Relaxed surfaces of Cu2O (Pn-3m)

Miller indices refer to the conventional cell with roughly a = 4.2 Å. A slab's termination, or an adsorbate's site, needn't be the most stable one. Unless it was free, the lattice is the bulk crystal's, which may come from another functional.

A (221) slab (64 Cu and 32 O atoms), relaxed in r2SCAN with the first 32 atoms held:
96
Lattice="9.4937 0 0 -3.7975 11.3925 0 0 0 25.4619" pbc="T T F"
O 5.696 1.899 10.962
O 3.797 7.595 10.962
Cu 2.373 0.791 11.316
Cu 1.424 3.639 11.316
Cu 0.475 6.487 11.316
Cu -0.475 9.335 11.316
O 6.646 5.38 11.67
O 4.747 11.076 11.67
Cu -0.475 1.424 12.023
Cu -1.424 4.272 12.023
Cu -2.373 7.12 12.023
Cu -3.323 9.968 12.023
O 0 3.165 12.377
O -1.899 8.861 12.377
Cu 6.171 2.057 12.731
Cu 5.222 4.905 12.731
Cu 4.272 7.753 12.731
Cu 3.323 10.601 12.731
O 2.848 0.949 13.085
O 0.949 6.646 13.085
Cu 3.323 2.69 13.439
Cu 2.373 5.538 13.439
Cu 1.424 8.386 13.439
Cu 0.475 11.234 13.439
O 3.797 4.43 13.792
O 1.899 10.127 13.792
Cu 1.424 0.475 14.146
Cu 0.475 3.323 14.146
Cu -0.475 6.171 14.146
Cu -1.424 9.019 14.146
O 6.646 2.215 14.5
O 4.747 7.911 14.5
O 4.508 1.502 7.296
O 2.609 7.198 7.296
Cu 5.799 0.346 7.846
Cu 3.901 6.043 7.846
Cu 4.701 3.214 7.874
Cu 2.802 8.91 7.874
Cu 6.994 4.009 8.173
O 5.356 4.942 8.168
Cu 5.096 9.706 8.173
O 3.457 10.638 8.168
Cu 3.211 1.052 8.446
Cu 1.313 6.748 8.446
Cu 2.141 4.362 8.586
Cu 0.242 10.058 8.586
O 8.48 2.973 8.699
O 6.582 8.669 8.699
Cu 0.445 1.968 9.202
Cu -0.35 4.631 9.218
Cu -1.454 7.665 9.202
Cu -2.249 10.327 9.218
O 1.787 0.74 9.563
O -0.111 6.436 9.563
Cu 7.23 2.301 9.958
Cu 5.87 5.277 9.963
Cu 5.331 7.997 9.958
Cu 3.971 10.973 9.963
O 2.871 4.098 10.332
O 0.972 9.794 10.332
Cu 5.227 0.142 10.705
Cu 4.272 2.993 10.665
Cu 3.329 5.838 10.705
Cu 2.373 8.689 10.665
Cu 8.075 1.091 14.757
Cu 7.128 3.946 14.796
Cu 6.176 6.788 14.757
Cu 5.229 9.642 14.796
O 7.586 5.67 15.13
O 5.688 11.366 15.13
Cu 5.177 1.617 15.503
Cu 4.48 4.814 15.499
Cu 3.278 7.313 15.503
Cu 2.581 10.51 15.499
O 0.975 3.633 15.899
O -0.924 9.33 15.899
Cu 2.249 2.332 16.244
Cu 0.35 8.029 16.244
Cu 1.31 5.422 16.26
Cu -0.589 11.118 16.26
O 3.774 1.404 16.764
O 1.875 7.1 16.764
Cu 0.418 0.621 16.876
Cu -1.481 6.317 16.876
Cu -0.351 3.027 17.015
Cu -2.25 8.724 17.015
Cu 4.341 3.125 17.288
O 5.092 4.854 17.294
Cu 2.443 8.821 17.288
O 3.193 10.551 17.294
Cu 7.495 0.912 17.616
Cu 6.653 3.865 17.587
Cu 5.597 6.608 17.616
Cu 4.754 9.562 17.587
O 7.834 2.611 18.165
O 5.936 8.308 18.165

A (111) slab (40 Cu and 20 O atoms), relaxed in r2SCAN:
60
Lattice="6.0044 0 0 0 10.3999 0 0 0 25.1707" pbc="T T F"
O 5.641 0.294 7.124
O 3.389 5.494 7.124
Cu 4.844 4.608 7.721
Cu 4.185 9.808 7.721
Cu 5.963 1.949 7.778
Cu 2.004 4.522 7.785
Cu 3.067 7.149 7.778
Cu 1.022 9.722 7.785
Cu 3.621 2.562 8.086
Cu 5.409 7.762 8.086
O 0.386 3.703 8.209
O 2.64 8.903 8.209
O 2.769 1.74 9.577
O 0.256 6.94 9.577
Cu 1.256 0.898 10.149
Cu 0.154 3.584 10.066
Cu 1.77 6.098 10.149
Cu 2.871 8.784 10.066
Cu 4.243 0.849 10.221
Cu 4.787 6.049 10.221
Cu 2.952 3.43 10.333
Cu 0.073 8.63 10.333
O 5.782 0.002 10.774
O 3.248 5.202 10.774
O 5.935 3.466 11.909
O 3.095 8.666 11.909
Cu 1.425 2.592 12.596
Cu 4.427 2.6 12.574
Cu 0.012 5.196 12.585
Cu 3.014 5.196 12.585
Cu 1.601 7.792 12.596
Cu 4.603 7.8 12.574
Cu 0.012 10.396 12.585
Cu 3.014 10.396 12.585
O 2.933 1.726 13.261
O 0.093 6.926 13.261
O 2.78 5.19 14.396
O 0.245 10.39 14.396
Cu 5.955 1.762 14.837
Cu 3.075 6.962 14.837
Cu 1.241 4.343 14.949
Cu 1.785 9.543 14.949
Cu 4.258 4.294 15.021
Cu 4.772 9.494 15.021
Cu 3.156 1.608 15.104
Cu 5.874 6.808 15.104
O 5.771 3.452 15.593
O 3.259 8.652 15.593
O 3.388 1.489 16.961
O 5.642 6.689 16.961
Cu 0.619 2.63 17.084
Cu 2.407 7.83 17.084
Cu 1.842 0.584 17.449
Cu 5.006 0.67 17.384
Cu 2.961 3.243 17.392
Cu 1.183 5.784 17.449
Cu 4.024 5.87 17.384
Cu 0.065 8.443 17.392
O 2.639 4.898 18.046
O 0.387 10.098 18.046

A (210) slab (48 Cu and 24 O atoms), relaxed in r2SCAN:
72
Lattice="8.4914 0 0 0 9.4937 0 0 0 25.5325" pbc="T T F"
O 7.377 8.585 7.416
Cu 6.871 0.8 7.818
Cu 5.923 7.512 7.906
O 6.434 2.55 8.092
O 2.496 3.357 8.112
Cu 3.617 1.861 8.215
Cu 1.407 6.229 8.35
Cu 3.46 4.865 8.422
Cu 0.418 8.639 8.469
Cu 7.385 3.967 8.676
O 4.608 6.323 8.674
O 8.229 5.565 9.008
Cu 3.296 7.565 9.098
Cu 5.051 9.431 9.141
Cu 1.385 2.718 9.423
Cu 5.471 2.295 9.626
O 1.96 8.763 9.592
Cu 7.418 7.044 9.828
Cu 5.334 5.511 10.249
Cu 3.038 0.649 10.301
O 6.46 8.599 10.32
Cu 7.573 0.574 10.51
Cu 0.834 5.16 10.467
O 0.205 2.037 10.731
O 4.261 1.924 11.035
Cu 1.039 8.158 11.113
Cu 7.442 3.339 11.272
Cu 3.231 3.397 11.422
O 6.207 4.694 11.73
O 2.165 4.864 11.724
Cu 5.349 8.101 11.65
Cu 7.349 6.084 12.237
Cu 1.086 1.489 12.256
Cu 3.22 6.248 12.305
Cu 5.33 1.392 12.428
O 8.467 7.56 12.541
O 4.221 7.629 12.991
Cu 1.084 4.304 13.105
Cu 7.465 8.942 13.228
Cu 5.332 4.207 13.276
Cu 3.103 9.106 13.296
O 6.411 0.833 13.808
O 1.962 1.002 13.803
Cu 1.104 7.089 13.882
Cu 7.477 2.299 14.111
Cu 3.196 2.357 14.261
Cu 5.285 7.032 14.419
O 0.016 3.773 14.498
O 4.451 3.659 14.801
Cu 3.327 5.122 15.022
Cu 5.08 0.536 15.065
Cu 7.284 5.047 15.231
O 2.214 6.591 15.212
Cu 1.088 0.185 15.284
Cu 3.172 8.146 15.705
Cu 1.225 3.401 15.906
O 6.206 6.427 15.941
Cu 5.631 2.979 16.109
Cu 0.805 5.759 16.391
Cu 7.541 7.625 16.435
O 3.984 0.132 16.525
Cu 3.14 1.729 16.857
O 0.362 8.867 16.859
Cu 7.706 0.831 17.111
Cu 4.663 6.551 17.063
Cu 5.653 8.961 17.183
Cu 7.863 3.835 17.317
O 6.742 2.339 17.421
O 2.189 3.146 17.44
Cu 1.678 7.678 17.626
Cu 2.625 4.896 17.715
O 3.131 6.605 18.116

A (211) slab (24 Cu and 12 O atoms), relaxed in r2SCAN with the first 16 atoms held:
36
Lattice="6.0044 0 0 0 7.3538 0 0 0 24.5399" pbc="T T F"
O 0 1.226 10.537
O 0 4.903 10.537
Cu 0 6.741 10.537
Cu 3.002 6.741 10.537
Cu 1.501 1.838 11.403
Cu 4.503 1.838 11.403
O 3.002 2.451 12.27
Cu 0 4.29 12.27
Cu 3.002 4.29 12.27
O 3.002 6.128 12.27
Cu 1.501 6.741 13.137
Cu 4.503 6.741 13.137
O 0 0 14.003
Cu 0 1.838 14.003
Cu 3.002 1.838 14.003
O 0 3.677 14.003
O 0 6.253 7.18
Cu 0 4.471 7.713
Cu 1.418 6.893 8.082
Cu 4.587 6.893 8.082
O 3.002 3.777 8.717
O 3.002 0.127 8.836
Cu 3.002 1.974 8.857
Cu 0 2.339 8.943
Cu 1.499 4.254 9.612
Cu 4.505 4.254 9.612
Cu 1.45 4.518 14.799
Cu 4.555 4.518 14.799
Cu 3.002 6.774 15.493
O 3.002 4.947 15.761
Cu 0 6.569 15.774
O 3.002 1.335 15.881
Cu 3.002 3.152 16.157
Cu 1.441 0.903 16.81
Cu 4.564 0.903 16.81
O 0 0.092 17.502
